Relaxed structures from a DFT study of the Σ5 (310)[001] symmetric tilt grain boundary in fcc Cu

They can include metastable forms and reference structures, such as a clean host or a free molecule. Learned potentials proposed many of the starting structures, and made any amorphous part.

One form of the boundary (Cu40), relaxed in r2SCAN:
{"group": "Pmmn", "origin": 2, "cell": {"a": 3.576, "b": 23.268, "c": 5.654}, "sites": [["Cu", "2a", 0.25, 0.25, 0.8416], ["Cu", "2b", 0.25, 0.75, 0.8337], ["Cu", "4e", 0.25, 0.0119, 0.8507], ["Cu", "4e", 0.25, 0.0613, 0.2495], ["Cu", "4e", 0.25, 0.1086, 0.6538], ["Cu", "4e", 0.25, 0.1597, 0.0524], ["Cu", "4e", 0.25, 0.2007, 0.4463], ["Cu", "4e", 0.25, 0.5363, 0.4499], ["Cu", "4e", 0.25, 0.5854, 0.0497], ["Cu", "4e", 0.25, 0.6337, 0.6539], ["Cu", "4e", 0.25, 0.6828, 0.2485]]}

One form of the boundary (Cu170), relaxed in r2SCAN:
170
Lattice="7.1513 0 0 3.5757 11.3072 0 0 0 24.5621" pbc="T T T"
Cu 3.59 3.996 0.007
Cu 7.137 3.996 0.007
Cu 8.939 7.945 0.529
Cu 1.788 2.285 0.585
Cu 5.363 2.303 0.566
Cu 5.363 7.937 0.601
Cu 3.581 0.599 1.138
Cu 7.146 0.599 1.138
Cu 3.62 6.235 1.163
Cu 7.107 6.235 1.163
Cu 5.363 10.238 1.63
Cu 1.788 4.53 1.702
Cu 8.939 10.209 1.687
Cu 5.363 4.564 1.759
Cu 3.557 8.525 2.244
Cu 7.17 8.525 2.244
Cu 3.583 2.864 2.265
Cu 7.144 2.864 2.265
Cu 8.939 6.759 2.691
Cu 1.788 1.112 2.848
Cu 5.363 1.148 2.825
Cu 5.363 6.813 2.994
Cu 3.545 10.799 3.423
Cu 7.182 10.799 3.423
Cu 3.558 5.096 3.486
Cu 7.169 5.096 3.486
Cu 5.363 9.247 3.801
Cu 1.788 3.379 3.963
Cu 5.363 3.401 4.019
Cu 8.939 9.182 3.979
Cu 3.586 1.662 4.421
Cu 7.141 1.662 4.421
Cu 3.301 7.323 4.404
Cu 7.426 7.323 4.404
Cu 1.788 0.129 5.547
Cu 5.363 7.697 5.499
Cu 5.363 0.056 5.587
Cu 3.521 3.807 5.59
Cu 7.206 3.807 5.59
Cu 1.788 5.617 5.636
Cu 3.634 9.559 5.57
Cu 7.093 9.559 5.57
Cu 5.363 5.398 5.715
Cu 3.571 1.612 6.736
Cu 7.156 1.612 6.736
Cu 3.405 7.285 6.763
Cu 7.322 7.285 6.763
Cu 8.939 9.095 7.148
Cu 1.788 3.33 7.21
Cu 5.363 3.318 7.16
Cu 5.363 9.139 7.325
Cu 3.56 5.042 7.704
Cu 7.167 5.042 7.704
Cu 3.552 10.731 7.727
Cu 7.175 10.731 7.727
Cu 5.363 6.743 8.207
Cu 1.788 1.052 8.313
Cu 5.363 1.076 8.322
Cu 8.939 6.714 8.411
Cu 3.581 2.8 8.903
Cu 7.146 2.8 8.903
Cu 3.557 8.467 8.916
Cu 7.17 8.467 8.916
Cu 5.363 4.501 9.42
Cu 1.788 4.481 9.467
Cu 8.939 10.141 9.454
Cu 5.363 10.167 9.504
Cu 3.581 0.53 10.013
Cu 7.146 0.53 10.013
Cu 3.602 6.181 10.003
Cu 7.125 6.181 10.003
Cu 1.788 2.223 10.573
Cu 5.363 2.236 10.59
Cu 5.363 7.875 10.562
Cu 8.939 7.878 10.621
Cu 3.591 3.938 11.159
Cu 7.136 3.938 11.159
Cu 3.575 9.577 11.168
Cu 7.152 9.577 11.168
Cu 1.788 5.624 11.731
Cu 5.363 5.627 11.72
Cu 5.363 11.281 11.728
Cu 8.939 11.264 11.697
Cu 3.575 1.665 12.266
Cu 7.152 1.665 12.266
Cu 3.59 7.311 12.288
Cu 7.137 7.311 12.288
Cu 1.788 3.362 12.81
Cu 5.363 9.004 12.847
Cu 5.363 3.37 12.882
Cu 8.939 9.022 12.866
Cu 3.62 5.072 13.444
Cu 7.107 5.072 13.444
Cu 3.581 10.708 13.419
Cu 7.146 10.708 13.419
Cu 5.363 1.069 13.911
Cu 1.788 1.098 13.969
Cu 5.363 6.743 14.04
Cu 8.939 6.778 13.983
Cu 3.557 2.782 14.525
Cu 7.17 2.782 14.525
Cu 3.583 8.443 14.546
Cu 7.144 8.443 14.546
Cu 1.788 4.548 14.972
Cu 5.363 10.159 15.106
Cu 8.939 10.195 15.129
Cu 5.363 4.494 15.275
Cu 3.545 0.508 15.704
Cu 7.182 0.508 15.704
Cu 3.558 6.212 15.767
Cu 7.169 6.212 15.767
Cu 5.363 2.06 16.082
Cu 8.939 7.928 16.244
Cu 1.788 2.125 16.26
Cu 5.363 7.906 16.3
Cu 3.301 3.985 16.685
Cu 7.426 3.985 16.685
Cu 3.586 9.645 16.703
Cu 7.141 9.645 16.703
Cu 5.363 3.61 17.78
Cu 8.939 11.178 17.828
Cu 3.634 1.748 17.851
Cu 7.093 1.748 17.851
Cu 8.939 5.69 17.917
Cu 3.521 7.5 17.871
Cu 7.206 7.5 17.871
Cu 5.363 11.252 17.868
Cu 5.363 5.909 17.996
Cu 3.405 4.023 19.044
Cu 7.322 4.023 19.044
Cu 3.571 9.696 19.017
Cu 7.156 9.696 19.017
Cu 1.788 2.212 19.429
Cu 5.363 7.989 19.442
Cu 8.939 7.977 19.491
Cu 5.363 2.168 19.606
Cu 3.552 0.576 20.008
Cu 7.175 0.576 20.008
Cu 3.56 6.265 19.985
Cu 7.167 6.265 19.985
Cu 5.363 4.565 20.488
Cu 5.363 10.231 20.603
Cu 8.939 10.255 20.594
Cu 1.788 4.593 20.692
Cu 3.557 2.84 21.197
Cu 7.17 2.84 21.197
Cu 3.581 8.507 21.184
Cu 7.146 8.507 21.184
Cu 1.788 1.166 21.735
Cu 5.363 6.807 21.701
Cu 8.939 6.826 21.748
Cu 5.363 1.141 21.785
Cu 3.602 5.126 22.284
Cu 7.125 5.126 22.284
Cu 3.581 10.777 22.294
Cu 7.146 10.777 22.294
Cu 5.363 3.432 22.843
Cu 1.788 3.43 22.902
Cu 5.363 9.071 22.871
Cu 8.939 9.085 22.854
Cu 3.575 1.73 23.449
Cu 7.152 1.73 23.449
Cu 3.591 7.369 23.44
Cu 7.136 7.369 23.44
Cu 1.788 0.043 23.978
Cu 5.363 0.027 24.009
Cu 5.363 5.68 24.001
Cu 8.939 5.684 24.012
Cu 3.575 9.642 24.547
Cu 7.152 9.642 24.547

One form of the boundary (Cu170), relaxed in r2SCAN:
170
Lattice="7.1513 0 0 3.5757 11.3072 0 0 0 24.5605" pbc="T T T"
Cu 3.561 3.99 0.534
Cu 7.166 3.99 0.534
Cu 3.576 9.634 0.513
Cu 7.151 9.634 0.513
Cu 1.788 2.295 1.094
Cu 5.363 2.278 1.112
Cu 5.363 7.936 1.058
Cu 8.939 7.929 1.129
Cu 3.57 0.591 1.666
Cu 7.157 0.591 1.666
Cu 3.533 6.228 1.692
Cu 7.193 6.228 1.692
Cu 5.363 4.524 2.229
Cu 5.363 10.201 2.217
Cu 8.939 10.229 2.161
Cu 1.788 4.556 2.285
Cu 3.568 2.857 2.792
Cu 7.158 2.857 2.792
Cu 3.594 8.518 2.772
Cu 7.133 8.518 2.772
Cu 5.363 6.753 3.226
Cu 1.788 1.139 3.354
Cu 5.363 1.104 3.375
Cu 8.939 6.804 3.522
Cu 3.593 5.089 4.012
Cu 7.134 5.089 4.012
Cu 3.606 10.791 3.951
Cu 7.121 10.791 3.951
Cu 8.939 9.234 4.333
Cu 1.788 3.39 4.545
Cu 5.363 3.372 4.488
Cu 5.363 9.172 4.51
Cu 3.567 1.655 4.949
Cu 7.16 1.655 4.949
Cu 3.837 7.319 4.931
Cu 6.89 7.319 4.931
Cu 8.939 7.699 6.047
Cu 1.788 0.056 6.113
Cu 5.363 0.128 6.083
Cu 3.631 3.805 6.115
Cu 7.096 3.805 6.115
Cu 3.518 9.559 6.1
Cu 7.209 9.559 6.1
Cu 1.788 5.396 6.203
Cu 5.363 5.617 6.151
Cu 3.578 1.617 7.264
Cu 7.149 1.617 7.264
Cu 3.76 7.29 7.29
Cu 6.967 7.29 7.29
Cu 1.788 3.328 7.685
Cu 5.363 3.336 7.736
Cu 5.363 9.106 7.68
Cu 8.939 9.153 7.857
Cu 3.591 5.048 8.227
Cu 7.136 5.048 8.227
Cu 3.6 10.739 8.256
Cu 7.127 10.739 8.256
Cu 8.939 6.751 8.725
Cu 5.363 1.06 8.841
Cu 1.788 1.085 8.851
Cu 5.363 6.719 8.946
Cu 3.57 2.809 9.429
Cu 7.157 2.809 9.429
Cu 3.594 8.474 9.444
Cu 7.133 8.474 9.444
Cu 1.788 4.509 9.944
Cu 5.363 4.487 9.993
Cu 5.363 10.149 9.984
Cu 8.939 10.175 10.035
Cu 3.571 0.539 10.542
Cu 7.156 0.539 10.542
Cu 3.547 6.187 10.529
Cu 7.18 6.187 10.529
Cu 1.788 2.245 11.118
Cu 5.363 2.231 11.101
Cu 5.363 7.885 11.149
Cu 8.939 7.883 11.088
Cu 3.561 3.946 11.686
Cu 7.166 3.946 11.686
Cu 3.576 9.585 11.696
Cu 7.151 9.585 11.696
Cu 1.788 5.634 12.248
Cu 5.363 11.273 12.226
Cu 5.363 5.631 12.255
Cu 8.939 11.289 12.257
Cu 3.576 1.674 12.794
Cu 7.151 1.674 12.794
Cu 3.561 7.318 12.814
Cu 7.166 7.318 12.814
Cu 5.363 3.371 13.339
Cu 1.788 3.378 13.409
Cu 5.363 9.029 13.393
Cu 8.939 9.012 13.374
Cu 3.57 10.717 13.947
Cu 7.157 10.717 13.947
Cu 3.533 5.079 13.972
Cu 7.193 5.079 13.972
Cu 1.788 1.078 14.441
Cu 5.363 1.107 14.497
Cu 5.363 6.784 14.51
Cu 8.939 6.751 14.566
Cu 3.594 2.789 15.052
Cu 7.133 2.789 15.052
Cu 3.568 8.451 15.072
Cu 7.158 8.451 15.072
Cu 5.363 4.554 15.506
Cu 8.939 10.169 15.634
Cu 5.363 10.203 15.655
Cu 1.788 4.504 15.803
Cu 3.606 0.517 16.232
Cu 7.121 0.517 16.232
Cu 3.593 6.218 16.292
Cu 7.134 6.218 16.292
Cu 1.788 2.073 16.613
Cu 5.363 2.135 16.791
Cu 5.363 7.935 16.768
Cu 8.939 7.918 16.825
Cu 3.837 3.988 17.211
Cu 6.89 3.988 17.211
Cu 3.567 9.652 17.23
Cu 7.16 9.652 17.23
Cu 1.788 3.608 18.328
Cu 3.518 1.748 18.38
Cu 7.209 1.748 18.38
Cu 5.363 5.69 18.431
Cu 3.631 7.502 18.396
Cu 7.096 7.502 18.396
Cu 5.363 11.179 18.363
Cu 8.939 11.251 18.393
Cu 8.939 5.912 18.483
Cu 3.578 9.69 19.544
Cu 7.149 9.69 19.544
Cu 3.76 4.018 19.57
Cu 6.967 4.018 19.57
Cu 5.363 2.201 19.961
Cu 5.363 7.972 20.017
Cu 8.939 7.979 19.965
Cu 1.788 2.154 20.138
Cu 3.6 0.568 20.536
Cu 7.127 0.568 20.536
Cu 3.591 6.259 20.507
Cu 7.136 6.259 20.507
Cu 1.788 4.556 21.005
Cu 5.363 10.248 21.121
Cu 8.939 10.222 21.131
Cu 5.363 4.588 21.226
Cu 3.594 2.833 21.724
Cu 7.133 2.833 21.724
Cu 3.57 8.499 21.71
Cu 7.157 8.499 21.71
Cu 8.939 6.798 22.225
Cu 1.788 1.132 22.315
Cu 5.363 1.158 22.264
Cu 5.363 6.82 22.273
Cu 3.547 5.12 22.809
Cu 7.18 5.12 22.809
Cu 3.571 10.768 22.822
Cu 7.156 10.768 22.822
Cu 1.788 3.425 23.368
Cu 5.363 3.422 23.429
Cu 5.363 9.076 23.381
Cu 8.939 9.062 23.399
Cu 3.576 1.722 23.976
Cu 7.151 1.722 23.976
Cu 3.561 7.361 23.966
Cu 7.166 7.361 23.966
Cu 1.788 0.018 24.537
Cu 5.363 0.035 24.506
Cu 5.363 5.676 24.536
Cu 8.939 5.674 24.528

One form of the boundary (Cu42), relaxed in r2SCAN:
{"group": "Pmma", "cell": {"a": 24.352, "b": 3.576, "c": 5.654}, "sites": [["Cu", "2a", 0, 0, 0], ["Cu", "2e", 0.25, 0, 0.9851], ["Cu", "2f", 0.25, 0.5, 0.3102], ["Cu", "4i", 0.0463, 0, 0.6005], ["Cu", "4i", 0.0929, 0, 0.2001], ["Cu", "4i", 0.1393, 0, 0.8052], ["Cu", "4i", 0.1859, 0, 0.3999], ["Cu", "4j", 0.0229, 0.5, 0.2991], ["Cu", "4j", 0.0701, 0.5, 0.901], ["Cu", "4j", 0.1151, 0.5, 0.4972], ["Cu", "4j", 0.1639, 0.5, 0.0993], ["Cu", "4j", 0.203, 0.5, 0.7053]]}

One form of the boundary (Cu86), relaxed in r2SCAN:
86
Lattice="3.5757 5.6536 0 -3.5757 5.6536 0 0 0 24.7768" pbc="T T T"
Cu 0 8.11 0.102
Cu 0 2.442 0.169
Cu -1.837 6.397 0.706
Cu 1.837 6.397 0.706
Cu 0 4.692 1.217
Cu 0 10.38 1.299
Cu -1.821 3.014 1.876
Cu 1.821 3.014 1.876
Cu 0 6.893 2.211
Cu 0 1.353 2.502
Cu -1.811 5.301 3.04
Cu 1.811 5.301 3.04
Cu 0 3.752 3.428
Cu 0 9.372 3.591
Cu -1.332 7.396 4.078
Cu 1.332 7.396 4.078
Cu 0 1.956 4.896
Cu -1.706 3.834 5.202
Cu 1.706 3.834 5.202
Cu 0 5.637 5.435
Cu 0 11.035 5.619
Cu -1.766 7.153 6.41
Cu 1.766 7.153 6.41
Cu 0 8.846 6.794
Cu 0 3.269 6.936
Cu -1.786 4.913 7.415
Cu 1.786 4.913 7.415
Cu 0 0.942 7.99
Cu 0 6.58 8.003
Cu -1.768 8.312 8.589
Cu 1.768 8.312 8.589
Cu 0 9.996 9.111
Cu 0 4.348 9.157
Cu -1.789 6.037 9.694
Cu 1.789 6.037 9.694
Cu 0 2.081 10.25
Cu 0 7.726 10.283
Cu -1.805 3.78 10.836
Cu 1.805 3.78 10.836
Cu 0 5.464 11.404
Cu 0 11.133 11.381
Cu -1.8 7.171 11.964
Cu 1.8 7.171 11.964
Cu 0 3.197 12.491
Cu 0 8.865 12.557
Cu -1.837 4.91 13.094
Cu 1.837 4.91 13.094
Cu 0 6.616 13.606
Cu 0 0.928 13.687
Cu -1.821 8.293 14.264
Cu 1.821 8.293 14.264
Cu 0 4.414 14.599
Cu 0 9.954 14.89
Cu -1.811 6.006 15.428
Cu 1.811 6.006 15.428
Cu 0 7.555 15.817
Cu 0 1.935 15.979
Cu -1.332 3.911 16.466
Cu 1.332 3.911 16.466
Cu 0 9.351 17.285
Cu -1.706 7.474 17.59
Cu 1.706 7.474 17.59
Cu 0 5.67 17.823
Cu 0 0.272 18.007
Cu -1.766 4.154 18.798
Cu 1.766 4.154 18.798
Cu 0 2.461 19.183
Cu 0 8.038 19.324
Cu -1.786 6.394 19.804
Cu 1.786 6.394 19.804
Cu 0 4.727 20.392
Cu 0 10.365 20.378
Cu -1.768 2.996 20.978
Cu 1.768 2.996 20.978
Cu 0 1.311 21.499
Cu 0 6.96 21.545
Cu -1.789 5.271 22.082
Cu 1.789 5.271 22.082
Cu 0 9.226 22.638
Cu 0 3.581 22.671
Cu -1.805 7.527 23.224
Cu 1.805 7.527 23.224
Cu 0 0.174 23.769
Cu 0 5.843 23.793
Cu -1.8 4.137 24.353
Cu 1.8 4.137 24.353

One form of the boundary (Cu128), relaxed in r2SCAN:
128
Lattice="10.727 0 0 0 5.6536 0 0 0 24.6691" pbc="T T T"
Cu 7.138 3.395 0.449
Cu 0.031 3.385 0.485
Cu 3.558 3.392 0.493
Cu 5.332 1.695 1.033
Cu 8.961 1.695 1.022
Cu 1.798 1.688 1.063
Cu 0.041 0.01 1.582
Cu 3.545 0.015 1.582
Cu 7.142 5.649 1.582
Cu 5.352 3.943 2.148
Cu 8.949 3.935 2.145
Cu 1.791 3.951 2.202
Cu 7.15 2.277 2.673
Cu 0.046 2.245 2.789
Cu 3.533 2.249 2.798
Cu 8.956 0.574 3.242
Cu 5.346 0.577 3.255
Cu 1.791 0.558 3.428
Cu 3.59 4.531 3.77
Cu 7.152 4.485 3.804
Cu 10.715 4.525 3.764
Cu 9.006 2.85 4.492
Cu 5.3 2.853 4.496
Cu 1.789 2.792 4.708
Cu 7.154 1.162 4.805
Cu 10.645 1.06 5.041
Cu 3.663 1.063 5.051
Cu 5.502 5.105 5.518
Cu 8.808 5.103 5.508
Cu 0.315 4.374 6.069
Cu 3.269 4.369 6.074
Cu 7.154 3.426 6.151
Cu 1.791 0.599 6.555
Cu 5.679 1.547 6.637
Cu 8.632 1.542 6.632
Cu 0.138 2.278 7.187
Cu 3.445 2.277 7.198
Cu 5.282 3.887 7.664
Cu 9.026 3.89 7.654
Cu 1.79 3.989 7.901
Cu 7.152 5.619 7.997
Cu 3.642 0.023 8.214
Cu 10.664 0.026 8.209
Cu 1.789 1.658 8.902
Cu 5.351 1.698 8.941
Cu 8.953 1.704 8.935
Cu 7.154 3.385 9.277
Cu 3.593 3.401 9.463
Cu 10.71 3.404 9.451
Cu 5.41 5.072 9.917
Cu 8.896 5.076 9.907
Cu 1.786 5.104 10.032
Cu 7.155 1.124 10.504
Cu 3.586 1.108 10.56
Cu 10.715 1.117 10.557
Cu 1.779 2.822 11.123
Cu 5.405 2.836 11.124
Cu 8.909 2.841 11.124
Cu 7.161 4.515 11.643
Cu 3.598 4.522 11.683
Cu 10.695 4.522 11.672
Cu 5.394 0.559 12.22
Cu 8.921 0.565 12.213
Cu 1.774 0.569 12.257
Cu 3.589 2.258 12.783
Cu 7.169 2.262 12.827
Cu 10.696 2.268 12.819
Cu 1.766 3.958 13.357
Cu 5.395 3.958 13.367
Cu 8.929 3.965 13.397
Cu 3.585 0.004 13.916
Cu 7.181 5.639 13.916
Cu 10.686 5.644 13.916
Cu 1.778 1.718 14.48
Cu 5.375 1.71 14.483
Cu 8.936 1.702 14.536
Cu 3.577 3.376 15.008
Cu 7.194 3.405 15.132
Cu 10.681 3.408 15.123
Cu 1.771 5.079 15.577
Cu 5.381 5.077 15.589
Cu 8.936 5.096 15.763
Cu 0.012 1.129 16.098
Cu 7.137 1.123 16.105
Cu 3.575 1.169 16.138
Cu 1.721 2.804 16.826
Cu 5.427 2.8 16.83
Cu 8.938 2.862 17.043
Cu 3.573 4.492 17.139
Cu 0.082 4.594 17.376
Cu 7.064 4.591 17.386
Cu 1.919 0.55 17.842
Cu 5.225 0.549 17.853
Cu 7.458 1.284 18.408
Cu 10.412 1.28 18.403
Cu 3.573 2.227 18.485
Cu 8.936 5.054 18.889
Cu 2.095 4.111 18.966
Cu 5.048 4.106 18.971
Cu 7.282 3.377 19.532
Cu 10.589 3.376 19.521
Cu 1.701 1.764 19.989
Cu 5.445 1.767 19.999
Cu 8.937 1.665 20.235
Cu 3.575 0.035 20.332
Cu 0.063 5.627 20.544
Cu 7.085 5.631 20.548
Cu 8.938 3.996 21.236
Cu 1.774 3.95 21.27
Cu 5.376 3.955 21.276
Cu 3.573 2.269 21.612
Cu 0.017 2.25 21.785
Cu 7.134 2.253 21.798
Cu 1.831 0.578 22.242
Cu 5.317 0.582 22.251
Cu 8.941 0.549 22.367
Cu 3.572 4.529 22.838
Cu 0.012 4.537 22.892
Cu 7.141 4.545 22.894
Cu 1.818 2.812 23.458
Cu 5.322 2.817 23.458
Cu 8.948 2.831 23.458
Cu 0.032 1.131 24.007
Cu 3.566 1.139 23.977
Cu 7.129 1.131 24.017
Cu 1.806 5.088 24.547
Cu 5.333 5.095 24.555
Cu 8.953 5.085 24.591

One form of the boundary (Cu86), relaxed in r2SCAN:
86
Lattice="3.5757 5.6536 0 -3.5757 5.6536 0 0 0 24.779" pbc="T T T"
Cu 0 2.658 0.172
Cu 0 8.286 0.165
Cu -1.794 6.607 0.724
Cu 1.794 6.607 0.724
Cu 0 4.904 1.301
Cu 0 10.559 1.287
Cu -1.797 3.211 1.867
Cu 1.797 3.211 1.867
Cu 0 1.525 2.408
Cu 0 7.167 2.445
Cu -1.776 5.486 2.972
Cu 1.776 5.486 2.972
Cu 0 3.754 3.56
Cu 0 9.426 3.568
Cu -1.787 7.742 4.146
Cu 1.787 7.742 4.146
Cu 0 0.447 4.626
Cu 0 6.021 4.767
Cu -1.767 4.329 5.151
Cu 1.767 4.329 5.151
Cu 0 8.212 5.943
Cu 0 2.813 6.126
Cu -1.871 6.663 6.359
Cu 1.871 6.663 6.359
Cu 0 10.441 6.665
Cu -1.333 4.571 7.483
Cu 1.333 4.571 7.483
Cu 0 6.546 7.969
Cu 0 0.928 8.136
Cu -1.765 8.13 8.521
Cu 1.765 8.13 8.521
Cu 0 9.835 9.06
Cu 0 4.068 9.349
Cu -1.756 5.842 9.686
Cu 1.756 5.842 9.686
Cu 0 1.868 10.347
Cu 0 7.552 10.261
Cu -1.836 3.571 10.855
Cu 1.836 3.571 10.855
Cu 0 10.921 11.396
Cu 0 5.287 11.455
Cu -1.781 6.963 11.986
Cu 1.781 6.963 11.986
Cu 0 3.021 12.554
Cu 0 8.649 12.561
Cu -1.794 4.7 13.114
Cu 1.794 4.7 13.114
Cu 0 0.748 13.677
Cu 0 6.403 13.691
Cu -1.797 8.097 14.256
Cu 1.797 8.097 14.256
Cu 0 4.14 14.835
Cu 0 9.782 14.798
Cu -1.776 5.821 15.361
Cu 1.776 5.821 15.361
Cu 0 7.553 15.95
Cu 0 1.881 15.958
Cu -1.787 3.565 16.535
Cu 1.787 3.565 16.535
Cu 0 10.861 17.015
Cu 0 5.286 17.156
Cu -1.767 6.978 17.541
Cu 1.767 6.978 17.541
Cu 0 3.096 18.333
Cu 0 8.494 18.516
Cu -1.871 4.644 18.749
Cu 1.871 4.644 18.749
Cu 0 0.866 19.055
Cu -1.333 6.736 19.873
Cu 1.333 6.736 19.873
Cu 0 4.761 20.358
Cu 0 10.379 20.526
Cu -1.765 3.177 20.911
Cu 1.765 3.177 20.911
Cu 0 1.472 21.45
Cu 0 7.239 21.738
Cu -1.756 5.465 22.075
Cu 1.756 5.465 22.075
Cu 0 3.755 22.65
Cu 0 9.44 22.737
Cu -1.836 7.736 23.245
Cu 1.836 7.736 23.245
Cu 0 0.386 23.786
Cu 0 6.02 23.844
Cu -1.781 4.344 24.376
Cu 1.781 4.344 24.376

The boundary's supercell (Cu160), relaxed in r2SCAN:
160
Lattice="7.1513 5.6536 0 -7.1513 5.6536 0 0 0 23.2678" pbc="T T T"
Cu -4.469 4.809 0.024
Cu -0.894 4.809 0.025
Cu 2.681 4.809 0.024
Cu -0.894 10.461 0.024
Cu -2.682 3.108 0.591
Cu 0.893 3.109 0.59
Cu -2.681 8.762 0.591
Cu 0.894 8.762 0.59
Cu -0.894 1.408 1.171
Cu -4.469 7.061 1.171
Cu -0.893 7.062 1.172
Cu 2.681 7.061 1.171
Cu -6.257 5.368 1.733
Cu -2.681 5.369 1.733
Cu 0.894 5.369 1.733
Cu 4.468 5.369 1.732
Cu -4.47 3.69 2.272
Cu -0.894 3.691 2.273
Cu 2.681 3.69 2.273
Cu -0.894 9.344 2.273
Cu 0.894 1.953 2.857
Cu -2.681 7.606 2.856
Cu 0.894 7.607 2.857
Cu 4.468 7.607 2.856
Cu -4.469 5.944 3.461
Cu -0.894 5.945 3.462
Cu 2.68 5.944 3.461
Cu 6.257 5.944 3.462
Cu -2.682 4.243 4
Cu 0.894 4.242 4.002
Cu 4.469 4.242 4.001
Cu 0.893 9.898 4.003
Cu -0.895 2.517 4.417
Cu 2.682 2.517 4.417
Cu -0.896 8.172 4.417
Cu 2.682 8.172 4.417
Cu 0.894 0.932 5.567
Cu -4.468 4.755 5.564
Cu -0.895 4.753 5.564
Cu 2.682 4.754 5.564
Cu -2.682 6.591 5.566
Cu 0.89 6.586 5.565
Cu 4.467 6.59 5.569
Cu -0.896 10.409 5.564
Cu -0.894 2.519 6.712
Cu 2.682 2.519 6.713
Cu -0.894 8.175 6.713
Cu 2.682 8.173 6.713
Cu -2.681 4.244 7.128
Cu 0.894 4.245 7.127
Cu 4.469 4.245 7.129
Cu 0.894 9.901 7.126
Cu -4.469 5.946 7.667
Cu -0.894 5.947 7.666
Cu 2.681 5.947 7.667
Cu 6.257 5.945 7.667
Cu 0.894 1.954 8.272
Cu -2.682 7.609 8.272
Cu 0.894 7.609 8.272
Cu 4.47 7.608 8.272
Cu -4.469 3.692 8.857
Cu -0.894 3.693 8.856
Cu 2.682 3.693 8.856
Cu -0.894 9.346 8.857
Cu -6.257 5.37 9.396
Cu -2.681 5.37 9.396
Cu 0.894 5.371 9.396
Cu 4.468 5.37 9.397
Cu -0.893 1.409 9.958
Cu -4.47 7.063 9.958
Cu -0.893 7.063 9.957
Cu 2.681 7.063 9.957
Cu -2.681 3.111 10.539
Cu 0.893 3.11 10.539
Cu -2.682 8.764 10.538
Cu 0.894 8.764 10.538
Cu -4.469 4.81 11.105
Cu -0.894 4.81 11.104
Cu 2.681 4.81 11.105
Cu -0.895 10.464 11.104
Cu 0.894 0.846 11.658
Cu -2.681 6.499 11.657
Cu 0.894 6.499 11.658
Cu 4.469 6.499 11.658
Cu -0.894 2.546 12.224
Cu 2.681 2.545 12.225
Cu -0.893 8.198 12.224
Cu 2.682 8.199 12.225
Cu -2.681 4.246 12.805
Cu 0.893 4.245 12.805
Cu 4.469 4.246 12.805
Cu 0.894 9.899 12.805
Cu -4.468 5.939 13.366
Cu -0.894 5.938 13.366
Cu 2.681 5.939 13.367
Cu 6.257 5.939 13.367
Cu 0.894 1.963 13.906
Cu -2.681 7.617 13.907
Cu 0.894 7.617 13.907
Cu 4.47 7.617 13.906
Cu -4.468 3.701 14.49
Cu -0.894 3.7 14.491
Cu 2.681 3.701 14.49
Cu -0.894 9.354 14.491
Cu -6.257 5.363 15.096
Cu -2.68 5.363 15.095
Cu 0.894 5.363 15.096
Cu 4.469 5.363 15.095
Cu -0.893 1.41 15.637
Cu -4.469 7.065 15.635
Cu -0.894 7.065 15.636
Cu 2.682 7.064 15.634
Cu -2.682 3.136 16.051
Cu 0.896 3.136 16.051
Cu -2.682 8.79 16.051
Cu 0.895 8.791 16.051
Cu 0.896 0.898 17.198
Cu -4.467 4.718 17.203
Cu -0.89 4.722 17.199
Cu 2.682 4.716 17.199
Cu -2.682 6.553 17.198
Cu 0.895 6.554 17.198
Cu 4.468 6.552 17.198
Cu -0.894 10.375 17.2
Cu -2.682 3.134 18.347
Cu 0.894 3.132 18.347
Cu -2.682 8.788 18.347
Cu 0.894 8.789 18.346
Cu -0.894 1.406 18.76
Cu -4.469 7.062 18.762
Cu -0.894 7.062 18.761
Cu 2.681 7.063 18.762
Cu -6.257 5.362 19.301
Cu -2.681 5.361 19.301
Cu 0.894 5.36 19.3
Cu 4.469 5.361 19.301
Cu -4.47 3.699 19.906
Cu -0.894 3.698 19.906
Cu 2.682 3.698 19.906
Cu -0.894 9.353 19.906
Cu 0.894 1.961 20.491
Cu -2.682 7.614 20.489
Cu 0.894 7.614 20.49
Cu 4.469 7.615 20.491
Cu -4.468 5.937 21.031
Cu -0.894 5.936 21.03
Cu 2.681 5.937 21.03
Cu 6.257 5.937 21.03
Cu -2.681 4.244 21.591
Cu 0.893 4.244 21.591
Cu 4.47 4.244 21.592
Cu 0.893 9.898 21.592
Cu -0.894 2.543 22.172
Cu 2.682 2.543 22.172
Cu -0.893 8.197 22.173
Cu 2.681 8.196 22.173
Cu 0.895 0.843 22.738
Cu -2.681 6.497 22.739
Cu 0.894 6.497 22.738
Cu 4.469 6.497 22.739
